Relaxed structures: P63/mmc Pr(0001) on F-43m BAs(110)

5 cells of Pr(0001) on 4 of BAs(110), with [1-100] along [1-10]; the film is strained by +4.7% and +2.6% in the plane and −3.5% along its normal. The learned potential PET-MAD placed the film on the substrate, for up to three pairs of terminations. DFT then relaxed up to 6 Å on each side of the interface, with the rest of the substrate held and the rest of the film rigid, and the same atoms of each slab alone.

The interface (As56B56Pr20), relaxed in r2SCAN+rVV10:
132
Lattice="-6.7606 0 0 -3.3803 -9.5609 0 0 0 46.08" pbc="T T F"
As -6.764 -8.444 6.604
As -3.384 -8.444 6.604
As -6.764 -3.664 6.604
As -3.384 -3.664 6.604
B -8.454 -7.442 7.131
B -5.073 -7.442 7.131
B -5.073 -2.662 7.131
B -1.693 -2.662 7.131
As -8.451 -5.95 8.446
As -5.071 -5.95 8.446
B -6.762 -4.785 8.43
B -3.381 -4.785 8.43
As -5.071 -1.169 8.446
As -1.69 -1.169 8.446
B -3.381 -0.005 8.43
B -0.001 -0.005 8.43
As -6.758 -8.373 10.132
As -3.378 -8.373 10.132
B -8.448 -7.178 10.148
B -5.068 -7.178 10.148
As -6.758 -3.592 10.132
As -3.378 -3.592 10.132
B -5.068 -2.397 10.148
B -1.688 -2.397 10.148
As -8.451 -5.976 11.824
As -5.07 -5.976 11.824
B -6.761 -4.78 11.824
B -3.38 -4.78 11.824
As -5.07 -1.195 11.824
As -1.69 -1.195 11.824
B -3.38 0 11.824
B 0 0 11.824
As -6.761 -8.366 13.514
As -3.38 -8.366 13.514
B -8.451 -7.171 13.514
B -5.07 -7.171 13.514
As -6.761 -3.585 13.514
As -3.38 -3.585 13.514
B -5.07 -2.39 13.514
B -1.69 -2.39 13.514
As -8.451 -5.976 15.204
As -5.07 -5.976 15.204
B -6.761 -4.78 15.204
B -3.38 -4.78 15.204
As -5.07 -1.195 15.204
As -1.69 -1.195 15.204
B -3.38 0 15.204
B 0 0 15.204
As -6.761 -8.366 16.894
As -3.38 -8.366 16.894
B -8.451 -7.171 16.894
B -5.07 -7.171 16.894
As -6.761 -3.585 16.894
As -3.38 -3.585 16.894
B -5.07 -2.39 16.894
B -1.69 -2.39 16.894
As -8.451 -5.976 18.584
As -5.07 -5.976 18.584
B -6.761 -4.78 18.584
B -3.38 -4.78 18.584
As -5.07 -1.195 18.584
As -1.69 -1.195 18.584
B -3.38 0 18.584
B 0 0 18.584
As -6.761 -8.366 20.275
As -3.38 -8.366 20.275
B -8.451 -7.171 20.275
B -5.07 -7.171 20.275
As -6.761 -3.585 20.275
As -3.38 -3.585 20.275
B -5.07 -2.39 20.275
B -1.69 -2.39 20.275
As -8.451 -5.976 21.965
As -5.07 -5.976 21.965
B -6.761 -4.78 21.965
B -3.38 -4.78 21.965
As -5.07 -1.195 21.965
As -1.69 -1.195 21.965
B -3.38 0 21.965
B 0 0 21.965
As -6.761 -8.366 23.655
As -3.38 -8.366 23.655
B -8.451 -7.171 23.655
B -5.07 -7.171 23.655
As -6.761 -3.585 23.655
As -3.38 -3.585 23.655
B -5.07 -2.39 23.655
B -1.69 -2.39 23.655
B -3.381 -9.548 25.337
B -6.759 -4.809 25.294
As -5.07 -1.183 25.339
As -1.692 -1.184 25.336
B -6.761 -9.553 25.365
As -8.448 -5.989 25.353
As -5.073 -5.99 25.352
B -3.381 -4.791 25.365
As -6.76 -3.588 26.937
As -3.383 -8.341 27.046
B -5.086 -2.41 26.981
B -1.677 -2.415 26.971
As -6.758 -8.398 27.135
B -8.447 -7.177 27.064
B -5.075 -7.172 27.061
As -3.383 -3.569 27.059
B -6.768 -4.812 28.507
B -6.761 -0.015 28.615
As -5.139 -1.278 28.714
As -1.634 -1.303 28.704
As -8.484 -5.907 28.766
As -5.067 -5.914 28.772
B -3.387 -4.62 28.827
B -3.37 -0.164 28.8
Pr -6.839 -7.701 30.59
Pr -6.886 -3.767 30.801
Pr -3.429 -2.146 30.944
Pr -0.127 -0.098 31.15
Pr -3.428 -5.869 31.279
Pr -1.054 -2.089 33.827
Pr -7.73 -5.849 33.869
Pr -4.415 -0.027 33.921
Pr -4.558 -7.776 34.009
Pr -4.534 -3.843 33.984
Pr -6.662 -7.724 36.857
Pr -3.282 -5.812 36.857
Pr -6.662 -3.9 36.857
Pr -3.282 -1.988 36.857
Pr -6.662 -0.075 36.857
Pr -8.911 -7.709 39.555
Pr -5.53 -5.797 39.555
Pr -2.15 -3.885 39.555
Pr -5.53 -1.973 39.555
Pr -2.15 -0.061 39.555

The strained slab of P63/mmc Pr(0001) alone (Pr20), relaxed in r2SCAN+rVV10:
20
Lattice="-6.7606 0 0 -3.3803 -9.5609 0 0 0 21.6" pbc="T T F"
Pr -6.786 -7.77 6.558
Pr -3.406 -5.858 6.558
Pr -6.786 -3.947 6.558
Pr -3.406 -2.033 6.557
Pr -6.786 -0.123 6.558
Pr -4.596 -7.774 9.35
Pr -7.976 -5.862 9.345
Pr -4.596 -3.95 9.35
Pr -1.216 -2.038 9.348
Pr -4.596 -0.125 9.348
Pr -6.718 -7.76 12.341
Pr -3.337 -5.847 12.341
Pr -6.718 -3.935 12.341
Pr -3.337 -2.023 12.341
Pr -6.718 -0.111 12.341
Pr -8.966 -7.745 15.039
Pr -5.586 -5.833 15.039
Pr -2.205 -3.92 15.039
Pr -5.586 -2.008 15.039
Pr -2.205 -0.096 15.039
